Relaxed structures from a DFT study of HF adsorbed on bare amorphous Al2O3

They can include metastable forms and reference structures, such as a clean host or a free molecule. Learned potentials proposed many of the starting structures, and made any amorphous part.

A slab (Al36FH7O57), relaxed in r2SCAN+rVV10 with the first 52 atoms held:
101
Lattice="10.3634 0 0 -0.0736 10.699 0 0 0 27" pbc="T T F"
H 0.559 4.656 5
H 9.607 0.713 5.199
H 5.632 10.403 5.731
O 0.467 5.129 5.829
O 9.748 10.666 5.761
H 9.216 6.821 6.071
O 5.081 10.394 6.52
H 5.85 3.325 6.611
H 1.074 0.032 6.696
O 8.667 6.339 6.703
O 9.895 2.857 6.856
O 7.309 9.059 6.923
O 7.394 1.112 7.008
O 5.21 2.731 7.013
O 2.407 3.369 7.13
Al 9.449 4.684 7.081
Al 1.776 5.05 7.104
O 2.843 6.349 7.106
Al 8.641 10.293 7.097
O 1.708 0.529 7.281
Al 1.059 2.227 7.485
Al 5.694 1.061 7.626
O 7.882 4.029 7.639
O 9.609 8.793 7.656
Al 8.473 2.212 7.85
Al 5.698 9.097 7.78
Al 8.071 7.673 7.858
O 3.776 9.044 8.201
Al 3.864 3.176 8.336
O 0.419 4.942 8.326
O 9.387 0.712 8.424
Al 3.141 7.388 8.432
O 4.031 1.361 8.509
O 6.329 7.542 8.528
Al 2.936 10.63 8.5
O 5.972 10.427 8.972
Al 6.879 4.149 9.114
O 0.801 2.328 9.245
O 5.134 4.168 9.174
Al 10.305 8.272 9.16
O 1.593 7.613 9.329
O 9.011 7.104 9.36
O 7.605 2.534 9.503
O 2.728 4.054 9.619
Al 0.226 0.58 9.739
O 4.096 6.629 9.674
Al 0.954 4.024 9.782
O 1.936 10.629 9.955
O 7.274 5.504 10.122
Al 5.875 6.843 10.183
O 9.971 9.604 10.252
Al 4.009 4.947 10.604
Al 5.882 10.131 10.689
Al 8.932 6.029 10.76
Al 8.092 1.797 10.999
O 10.142 4.647 10.971
Al 1.868 7.19 11.055
O 6.245 8.399 11.139
O 9.781 1.363 11.17
O 7.277 0.332 11.501
O 0.144 7.343 11.535
O 2.465 5.631 11.63
O 5.216 5.939 11.645
O 4.388 10.573 11.555
O 4.538 3.472 11.711
Al 2.503 10.374 11.704
O 2.586 8.52 11.946
Al 10.084 9.013 11.895
O 2.274 1.463 12.305
O 7.558 2.777 12.427
O 8.549 5.848 12.499
Al 0.477 1.31 12.628
O 0.763 10.258 12.553
O 8.533 8.977 12.724
Al 3.45 2.618 12.848
Al 9.923 4.666 12.835
Al 6.861 8.354 12.805
Al 5.893 3.256 12.855
O 0.035 2.962 13.124
Al 7.873 10.554 13.201
Al 4.853 0.06 13.333
Al 2.406 5.388 13.399
Al 5.122 6.051 13.366
O 4.978 1.818 13.537
O 6.287 9.89 13.579
Al 8.775 2.672 13.808
O 0.714 5.604 13.803
Al 2.728 8.379 13.767
O 9.027 0.972 13.901
O 2.969 3.878 13.882
O 6.093 4.653 13.913
O 3.542 6.706 13.905
O 6.452 7.08 13.853
O 3.46 9.916 13.989
Al 7.711 5.72 14.114
O 8.704 4.256 14.423
Al 0.023 7.003 14.579
O 1.219 8.16 14.571
O 8.771 6.871 15.066
H 8.354 8.25 15.323
F 8.185 9.235 15.39

A slab (Al36FH7O57), relaxed in r2SCAN+rVV10 with the first 52 atoms held:
101
Lattice="10.3634 0 0 -0.0736 10.699 0 0 0 27" pbc="T T F"
H 0.559 4.656 5
H 9.607 0.713 5.199
H 5.632 10.403 5.731
O 0.467 5.129 5.829
O 9.748 10.666 5.761
H 9.216 6.821 6.071
O 5.081 10.394 6.52
H 5.85 3.325 6.611
H 1.074 0.032 6.696
O 8.667 6.339 6.703
O 9.895 2.857 6.856
O 7.309 9.059 6.923
O 7.394 1.112 7.008
O 5.21 2.731 7.013
O 2.407 3.369 7.13
Al 9.449 4.684 7.081
Al 1.776 5.05 7.104
O 2.843 6.349 7.106
Al 8.641 10.293 7.097
O 1.708 0.529 7.281
Al 1.059 2.227 7.485
Al 5.694 1.061 7.626
O 7.882 4.029 7.639
O 9.609 8.793 7.656
Al 8.473 2.212 7.85
Al 5.698 9.097 7.78
Al 8.071 7.673 7.858
O 3.776 9.044 8.201
Al 3.864 3.176 8.336
O 0.419 4.942 8.326
O 9.387 0.712 8.424
Al 3.141 7.388 8.432
O 4.031 1.361 8.509
O 6.329 7.542 8.528
Al 2.936 10.63 8.5
O 5.972 10.427 8.972
Al 6.879 4.149 9.114
O 0.801 2.328 9.245
O 5.134 4.168 9.174
Al 10.305 8.272 9.16
O 1.593 7.613 9.329
O 9.011 7.104 9.36
O 7.605 2.534 9.503
O 2.728 4.054 9.619
Al 0.226 0.58 9.739
O 4.096 6.629 9.674
Al 0.954 4.024 9.782
O 1.936 10.629 9.955
O 7.274 5.504 10.122
Al 5.875 6.843 10.183
O 9.971 9.604 10.252
Al 4.009 4.947 10.604
Al 8.887 5.932 10.699
Al 5.915 10.15 10.661
Al 8.059 1.71 11.022
O 10.141 4.614 10.977
Al 1.931 7.289 11.093
O 6.314 8.415 11.126
O 9.804 1.375 11.166
O 7.286 0.253 11.402
O 2.492 5.7 11.617
O 5.232 5.96 11.616
O 4.475 10.632 11.573
O 4.607 3.518 11.704
Al 2.629 10.439 11.699
O 0.255 7.564 11.856
O 2.734 8.607 11.893
Al 10.067 9.273 11.962
O 2.404 1.594 12.148
Al 0.67 1.449 12.45
O 7.607 2.772 12.422
O 8.682 5.94 12.46
O 0.87 10.415 12.557
Al 6.984 8.59 12.749
Al 5.965 3.305 12.841
Al 3.544 2.684 12.857
Al 9.922 4.552 12.869
O 8.692 9.104 13.08
O -0.018 2.828 13.228
Al 4.994 0.132 13.348
Al 5.194 6.186 13.316
Al 2.451 5.448 13.403
O 5.041 1.894 13.558
O 0.737 5.563 13.671
O 6.584 7.191 13.714
Al 2.794 8.465 13.732
Al 0.006 7.163 13.756
O 6.378 9.932 13.778
Al 8.695 2.608 13.915
O 2.996 3.925 13.869
O 6.143 4.756 13.857
O 3.611 6.781 13.88
O 3.518 10.021 13.93
Al 7.734 5.759 14
O 8.704 4.288 14.318
O 1.227 8.175 14.353
Al 8.021 10.198 14.456
O 8.589 1.092 14.605
O 8.965 6.869 14.858
H 8.677 7.646 15.377
F 8.22 9.219 15.801
